Relaxed crystal structures

Pt35SnS36 (Pmmm), relaxed in r2SCANh:
{"group": "Pmmm", "cell": {"a": 10.454, "b": 10.533, "c": 12.248}, "sites": [["Sn", "1a", 0, 0, 0], ["Pt", "1c", 0, 0, 0.5], ["Pt", "2i", 0.3187, 0, 0], ["Pt", "2j", 0.3369, 0, 0.5], ["Pt", "2m", 0, 0.3386, 0], ["Pt", "2n", 0, 0.3344, 0.5], ["Pt", "4y", 0.3338, 0.3336, 0], ["Pt", "4z", 0.3379, 0.3331, 0.5], ["Pt", "8A", 0.1684, 0.1765, 0.2547], ["Pt", "4v", 0.5, 0.1638, 0.2486], ["Pt", "4x", 0.1673, 0.5, 0.2508], ["Pt", "2t", 0.5, 0.5, 0.2496], ["S", "4u", 0, 0.1865, 0.1356], ["S", "4u", 0, 0.1694, 0.3778], ["S", "2r", 0, 0.5, 0.1267], ["S", "2r", 0, 0.5, 0.3752], ["S", "8A", 0.3308, 0.1681, 0.125], ["S", "8A", 0.3367, 0.1661, 0.376], ["S", "4x", 0.3335, 0.5, 0.1247], ["S", "4x", 0.3347, 0.5, 0.3756]]}

HgPt35S36 (Pmmm), relaxed in r2SCANh:
{"group": "Pmmm", "cell": {"a": 10.477, "b": 10.556, "c": 12.207}, "sites": [["Hg", "1a", 0, 0, 0], ["Pt", "1c", 0, 0, 0.5], ["Pt", "2i", 0.328, 0, 0], ["Pt", "2j", 0.3362, 0, 0.5], ["Pt", "2m", 0, 0.3399, 0], ["Pt", "2n", 0, 0.334, 0.5], ["Pt", "4y", 0.3337, 0.3336, 0], ["Pt", "4z", 0.3368, 0.3332, 0.5], ["Pt", "8A", 0.1675, 0.1747, 0.2533], ["Pt", "4v", 0.5, 0.1652, 0.2494], ["Pt", "4x", 0.1672, 0.5, 0.2511], ["Pt", "2t", 0.5, 0.5, 0.2499], ["S", "4u", 0, 0.1848, 0.132], ["S", "4u", 0, 0.1687, 0.377], ["S", "2r", 0, 0.5, 0.1274], ["S", "2r", 0, 0.5, 0.3755], ["S", "8A", 0.3318, 0.1679, 0.1249], ["S", "8A", 0.3355, 0.1664, 0.3758], ["S", "4x", 0.3334, 0.5, 0.1248], ["S", "4x", 0.3346, 0.5, 0.3757]]}

PbPt35S36 (Pmm2), relaxed in r2SCANh:
{"group": "Pmm2", "cell": {"a": 10.536, "b": 12.212, "c": 10.523}, "sites": [["Pb", "1a", 0, 0, 0.0801], ["Pt", "1a", 0, 0, 0.3415], ["Pt", "1a", 0, 0, 0.6661], ["Pt", "1b", 0, 0.5, 0.0022], ["Pt", "1b", 0, 0.5, 0.335], ["Pt", "1b", 0, 0.5, 0.6624], ["Pt", "2e", 0.3382, 0, -0.0023], ["Pt", "2e", 0.3342, 0, 0.3357], ["Pt", "2e", 0.3337, 0, 0.6661], ["Pt", "2f", 0.334, 0.5, 0.001], ["Pt", "2f", 0.3333, 0.5, 0.3343], ["Pt", "2f", 0.3333, 0.5, 0.6638], ["Pt", "4i", 0.1748, 0.2523, 0.1668], ["Pt", "4i", 0.1737, 0.2542, 0.8307], ["Pt", "4i", 0.1683, 0.2509, 0.4999], ["Pt", "2h", 0.5, 0.2505, 0.1671], ["Pt", "2h", 0.5, 0.2509, 0.8329], ["Pt", "2h", 0.5, 0.25, 0.5], ["S", "4i", 0.1833, 0.1332, -0.0042], ["S", "4i", 0.1686, 0.3765, 0.0001], ["S", "4i", 0.1697, 0.1261, 0.3359], ["S", "4i", 0.1681, 0.1255, 0.6667], ["S", "4i", 0.1667, 0.3756, 0.3342], ["S", "4i", 0.1665, 0.3764, 0.6639], ["S", "2h", 0.5, 0.1268, -0.0003], ["S", "2h", 0.5, 0.375, 0.0003], ["S", "2h", 0.5, 0.1252, 0.3338], ["S", "2h", 0.5, 0.1252, 0.6667], ["S", "2h", 0.5, 0.3753, 0.3339], ["S", "2h", 0.5, 0.3753, 0.6657]]}

Pt35SnS36 (Pmm2), relaxed in r2SCANh:
{"group": "Pmm2", "cell": {"a": 10.508, "b": 12.211, "c": 10.513}, "sites": [["Sn", "1a", 0, 0, 0.0757], ["Pt", "1a", 0, 0, 0.3316], ["Pt", "1a", 0, 0, 0.6654], ["Pt", "1b", 0, 0.5, 0.0018], ["Pt", "1b", 0, 0.5, 0.3343], ["Pt", "1b", 0, 0.5, 0.6642], ["Pt", "2e", 0.3359, 0, -0.0012], ["Pt", "2e", 0.3339, 0, 0.3353], ["Pt", "2e", 0.3335, 0, 0.666], ["Pt", "2f", 0.3339, 0.5, 0.0005], ["Pt", "2f", 0.3334, 0.5, 0.3341], ["Pt", "2f", 0.3333, 0.5, 0.6651], ["Pt", "4i", 0.1738, 0.2521, 0.1674], ["Pt", "4i", 0.1717, 0.253, 0.8316], ["Pt", "4i", 0.168, 0.2507, 0.5], ["Pt", "2h", 0.5, 0.2502, 0.1671], ["Pt", "2h", 0.5, 0.2505, 0.8331], ["Pt", "2h", 0.5, 0.25, 0.5], ["S", "4i", 0.1779, 0.1309, -0.0024], ["S", "4i", 0.1683, 0.3761, 0.0001], ["S", "4i", 0.1691, 0.1262, 0.3352], ["S", "4i", 0.1677, 0.1254, 0.6666], ["S", "4i", 0.1669, 0.3756, 0.3342], ["S", "4i", 0.1666, 0.3759, 0.665], ["S", "2h", 0.5, 0.126, -0.0001], ["S", "2h", 0.5, 0.3748, 0.0002], ["S", "2h", 0.5, 0.1252, 0.3338], ["S", "2h", 0.5, 0.1252, 0.6666], ["S", "2h", 0.5, 0.375, 0.3337], ["S", "2h", 0.5, 0.3751, 0.6662]]}

Pt35SnS36 (Pmm2), relaxed in HSEsol:
{"group": "Pmm2", "cell": {"a": 10.443, "b": 12.097, "c": 10.452}, "sites": [["Sn", "1a", 0, 0, 0.0759], ["Pt", "1a", 0, 0, 0.3318], ["Pt", "1a", 0, 0, 0.6647], ["Pt", "1b", 0, 0.5, 0.0016], ["Pt", "1b", 0, 0.5, 0.3342], ["Pt", "1b", 0, 0.5, 0.6641], ["Pt", "2e", 0.3358, 0, -0.0009], ["Pt", "2e", 0.3339, 0, 0.3352], ["Pt", "2e", 0.3336, 0, 0.666], ["Pt", "2f", 0.3339, 0.5, 0.0006], ["Pt", "2f", 0.3334, 0.5, 0.3342], ["Pt", "2f", 0.3333, 0.5, 0.6652], ["Pt", "4i", 0.1737, 0.252, 0.1673], ["Pt", "4i", 0.1718, 0.253, 0.8315], ["Pt", "4i", 0.1682, 0.2507, 0.4999], ["Pt", "2h", 0.5, 0.2502, 0.1673], ["Pt", "2h", 0.5, 0.2504, 0.8334], ["Pt", "2h", 0.5, 0.25, 0.5003], ["S", "4i", 0.1779, 0.1309, -0.0025], ["S", "4i", 0.1682, 0.376, 0], ["S", "4i", 0.169, 0.1262, 0.3351], ["S", "4i", 0.1677, 0.1254, 0.6664], ["S", "4i", 0.1669, 0.3755, 0.3342], ["S", "4i", 0.1667, 0.3759, 0.6648], ["S", "2h", 0.5, 0.1261, 0.0002], ["S", "2h", 0.5, 0.3748, 0.0005], ["S", "2h", 0.5, 0.1252, 0.334], ["S", "2h", 0.5, 0.1252, 0.6668], ["S", "2h", 0.5, 0.375, 0.334], ["S", "2h", 0.5, 0.375, 0.6665]]}

Pt35GeS36 (Pmm2), relaxed in r2SCANh:
{"group": "Pmm2", "cell": {"a": 10.477, "b": 12.198, "c": 10.495}, "sites": [["Ge", "1a", 0, 0, 0.0751], ["Pt", "1a", 0, 0, 0.3258], ["Pt", "1a", 0, 0, 0.6648], ["Pt", "1b", 0, 0.5, 0.001], ["Pt", "1b", 0, 0.5, 0.3337], ["Pt", "1b", 0, 0.5, 0.6658], ["Pt", "2e", 0.3326, 0, 0.0001], ["Pt", "2e", 0.3338, 0, 0.3346], ["Pt", "2e", 0.3334, 0, 0.6661], ["Pt", "2f", 0.3336, 0.5, -0.0003], ["Pt", "2f", 0.3335, 0.5, 0.3342], ["Pt", "2f", 0.3333, 0.5, 0.6663], ["Pt", "4i", 0.1716, 0.2514, 0.1669], ["Pt", "4i", 0.1687, 0.2513, 0.8326], ["Pt", "4i", 0.1671, 0.2503, 0.5], ["Pt", "2h", 0.5, 0.2499, 0.167], ["Pt", "2h", 0.5, 0.25, 0.8335], ["Pt", "2h", 0.5, 0.25, 0.5002], ["S", "4i", 0.1703, 0.1276, -0.0004], ["S", "4i", 0.1676, 0.3755, -0.0002], ["S", "4i", 0.1685, 0.1261, 0.3339], ["S", "4i", 0.1671, 0.1251, 0.6665], ["S", "4i", 0.167, 0.3754, 0.3339], ["S", "4i", 0.1667, 0.3752, 0.666], ["S", "2h", 0.5, 0.1249, 0.0002], ["S", "2h", 0.5, 0.3747, 0.0001], ["S", "2h", 0.5, 0.1252, 0.3338], ["S", "2h", 0.5, 0.1251, 0.6668], ["S", "2h", 0.5, 0.3749, 0.3336], ["S", "2h", 0.5, 0.3749, 0.6668]]}

Pt31SnS32 (Imm2), relaxed in r2SCANh:
{"group": "Imm2", "cell": {"a": 14.016, "b": 12.216, "c": 14.022}, "sites": [["Sn", "2a", 0, 0, 0.0565], ["Pt", "2a", 0, 0, 0.2478], ["Pt", "2a", 0, 0, 0.4993], ["Pt", "2a", 0, 0, 0.7506], ["Pt", "2b", 0, 0.5, 0.0012], ["Pt", "2b", 0, 0.5, 0.2506], ["Pt", "2b", 0, 0.5, 0.5018], ["Pt", "2b", 0, 0.5, 0.7471], ["Pt", "4c", 0.2528, 0, -0.0003], ["Pt", "4c", 0.2506, 0, 0.25], ["Pt", "4c", 0.2493, 0, 0.5], ["Pt", "4c", 0.2502, 0, 0.7504], ["Pt", "8e", 0.1303, 0.2524, 0.1256], ["Pt", "8e", 0.1285, 0.2531, 0.8736], ["Pt", "8e", 0.1252, 0.2505, 0.3756], ["Pt", "8e", 0.1248, 0.2495, 0.6249], ["S", "8e", 0.134, 0.1312, -0.0017], ["S", "8e", 0.1267, 0.1264, 0.2513], ["S", "8e", 0.1246, 0.1249, 0.4999], ["S", "8e", 0.1256, 0.1252, 0.7503], ["S", "8e", 0.1263, 0.3763, 0], ["S", "8e", 0.1249, 0.3755, 0.251], ["S", "8e", 0.1237, 0.3745, 0.5007], ["S", "8e", 0.1246, 0.3756, 0.7482]]}

Pt31GeS32 (Imm2), relaxed in r2SCANh:
{"group": "Imm2", "cell": {"a": 13.965, "b": 12.202, "c": 13.996}, "sites": [["Ge", "2a", 0, 0, 0.0569], ["Pt", "2a", 0, 0, 0.2437], ["Pt", "2a", 0, 0, 0.5005], ["Pt", "2a", 0, 0, 0.749], ["Pt", "2b", 0, 0.5, 0.0012], ["Pt", "2b", 0, 0.5, 0.2505], ["Pt", "2b", 0, 0.5, 0.5014], ["Pt", "2b", 0, 0.5, 0.7487], ["Pt", "4c", 0.2491, 0, 0.0002], ["Pt", "4c", 0.2504, 0, 0.2508], ["Pt", "4c", 0.2497, 0, 0.4997], ["Pt", "4c", 0.25, 0, 0.7509], ["Pt", "8e", 0.1287, 0.2517, 0.1255], ["Pt", "8e", 0.1258, 0.2515, 0.8746], ["Pt", "8e", 0.1249, 0.2504, 0.3756], ["Pt", "8e", 0.1255, 0.2499, 0.6252], ["S", "8e", 0.1275, 0.1279, 0.0001], ["S", "8e", 0.1262, 0.1262, 0.2507], ["S", "8e", 0.1248, 0.1252, 0.5003], ["S", "8e", 0.1251, 0.1252, 0.7503], ["S", "8e", 0.1256, 0.3756, 0.0001], ["S", "8e", 0.1251, 0.3754, 0.2509], ["S", "8e", 0.1252, 0.3751, 0.5007], ["S", "8e", 0.1248, 0.3752, 0.7496]]}

Pt35SiS36 (Pmm2), relaxed in r2SCANh:
{"group": "Pmm2", "cell": {"a": 10.449, "b": 12.194, "c": 10.483}, "sites": [["Si", "1a", 0, 0, 0.0716], ["Pt", "1a", 0, 0, 0.3138], ["Pt", "1a", 0, 0, 0.6638], ["Pt", "1b", 0, 0.5, 0.0005], ["Pt", "1b", 0, 0.5, 0.3325], ["Pt", "1b", 0, 0.5, 0.6673], ["Pt", "2e", 0.3299, 0, 0.0014], ["Pt", "2e", 0.3335, 0, 0.3341], ["Pt", "2e", 0.3333, 0, 0.6661], ["Pt", "2f", 0.3334, 0.5, -0.0009], ["Pt", "2f", 0.3336, 0.5, 0.334], ["Pt", "2f", 0.3333, 0.5, 0.6677], ["Pt", "4i", 0.1703, 0.2512, 0.1671], ["Pt", "4i", 0.166, 0.2499, 0.8332], ["Pt", "4i", 0.1665, 0.2502, 0.4998], ["Pt", "2h", 0.5, 0.2498, 0.1671], ["Pt", "2h", 0.5, 0.2496, 0.8339], ["Pt", "2h", 0.5, 0.25, 0.5005], ["S", "4i", 0.1642, 0.1248, 0.0016], ["S", "4i", 0.167, 0.375, -0.0005], ["S", "4i", 0.1677, 0.1261, 0.3328], ["S", "4i", 0.1666, 0.125, 0.6661], ["S", "4i", 0.1672, 0.3753, 0.3336], ["S", "4i", 0.1668, 0.3746, 0.667], ["S", "2h", 0.5, 0.1241, 0.0006], ["S", "2h", 0.5, 0.3746, 0.0002], ["S", "2h", 0.5, 0.1251, 0.334], ["S", "2h", 0.5, 0.125, 0.6669], ["S", "2h", 0.5, 0.3747, 0.3337], ["S", "2h", 0.5, 0.3747, 0.6674]]}

Pt31GeS32 (Amm2), relaxed in r2SCANh:
{"group": "Amm2", "cell": {"a": 12.206, "b": 13.957, "c": 13.991}, "sites": [["Ge", "2a", 0, 0, 0.0566], ["Pt", "2a", 0, 0, 0.244], ["Pt", "2a", 0, 0, 0.5003], ["Pt", "2a", 0, 0, 0.749], ["Pt", "2b", 0.5, 0, 0.001], ["Pt", "2b", 0.5, 0, 0.2506], ["Pt", "2b", 0.5, 0, 0.5005], ["Pt", "2b", 0.5, 0, 0.7493], ["Pt", "4d", 0, 0.249, 0.0001], ["Pt", "4d", 0, 0.2503, 0.2508], ["Pt", "4e", 0.5, 0.2503, 0], ["Pt", "4e", 0.5, 0.2501, 0.2505], ["Pt", "8f", 0.2516, 0.1286, 0.1255], ["Pt", "8f", 0.2514, 0.126, 0.8746], ["Pt", "8f", 0.2503, 0.125, 0.3756], ["Pt", "8f", 0.2499, 0.1252, 0.6251], ["S", "8f", 0.1278, 0.1274, 0.0001], ["S", "8f", 0.1263, 0.1262, 0.2506], ["S", "8f", 0.1249, 0.1253, 0.5002], ["S", "8f", 0.1252, 0.1251, 0.7502], ["S", "8f", 0.3755, 0.1257, 0], ["S", "8f", 0.3754, 0.1251, 0.2509], ["S", "8f", 0.3749, 0.1247, 0.5005], ["S", "8f", 0.3751, 0.1248, 0.7495]]}

Pt31GeS32 (Cm), relaxed in r2SCANh:
{"group": "Cm", "cell": {"a": 18.44, "b": 14.057, "c": 12.199, "beta": 130.91}, "sites": [["Pt", "2a", 0, 0, 0], ["Pt", "2a", 0.0005, 0, 0.4989], ["Pt", "2a", 0.2505, 0, 0.2483], ["Pt", "2a", 0.2529, 0, 0.7499], ["Pt", "2a", 0.5001, 0, 0.4986], ["Pt", "2a", 0.7453, 0, 0.2538], ["Pt", "2a", 0.7497, 0, 0.7496], ["Pt", "4b", 0.1208, 0.3714, 0.8674], ["Pt", "4b", 0.1236, 0.3744, 0.3734], ["Pt", "4b", 0.1246, 0.1231, 0.872], ["Pt", "4b", 0.1268, 0.1245, 0.3742], ["Pt", "4b", 0.249, 0.2491, 0.2471], ["Pt", "4b", 0.2501, 0.2462, 0.7464], ["Pt", "4b", 0.3711, 0.3751, 0.1203], ["Pt", "4b", 0.3769, 0.1251, 0.1229], ["Pt", "4b", 0.377, 0.1255, 0.6249], ["Pt", "4b", 0.3777, 0.3751, 0.6278], ["Pt", "4b", 0.499, 0.2546, 0.494], ["Pt", "4b", 0.4999, 0.2538, 0.9982], ["Ge", "2a", 0.6339, 0, 0.0008], ["S", "2a", 0.1255, 0, 0.2486], ["S", "2a", 0.1253, 0, 0.7477], ["S", "2a", 0.1257, 0, 0.9998], ["S", "2a", 0.1266, 0, 0.4992], ["S", "2a", 0.3743, 0, 0.7452], ["S", "2a", 0.3744, 0, 0.9971], ["S", "2a", 0.3746, 0, 0.4978], ["S", "2a", 0.3768, 0, 0.2486], ["S", "2a", 0.4992, 0, 0.0032], ["S", "2a", 0.6219, 0, 0.2512], ["S", "2a", 0.6226, 0, 0.7486], ["S", "2a", 0.6259, 0, 0.5006], ["S", "2a", 0.8715, 0, 0.2484], ["S", "2a", 0.8732, 0, 0.9986], ["S", "2a", 0.8763, 0, 0.7513], ["S", "2a", 0.8793, 0, 0.5074], ["S", "4b", 0.123, 0.2429, 0.741], ["S", "4b", 0.1238, 0.2494, 0.2476], ["S", "4b", 0.1247, 0.2484, 0.9964], ["S", "4b", 0.126, 0.2477, 0.4978], ["S", "4b", 0.3734, 0.2492, 0.245], ["S", "4b", 0.3737, 0.251, 0.9965], ["S", "4b", 0.3748, 0.2513, 0.498], ["S", "4b", 0.3767, 0.2502, 0.7495]]}
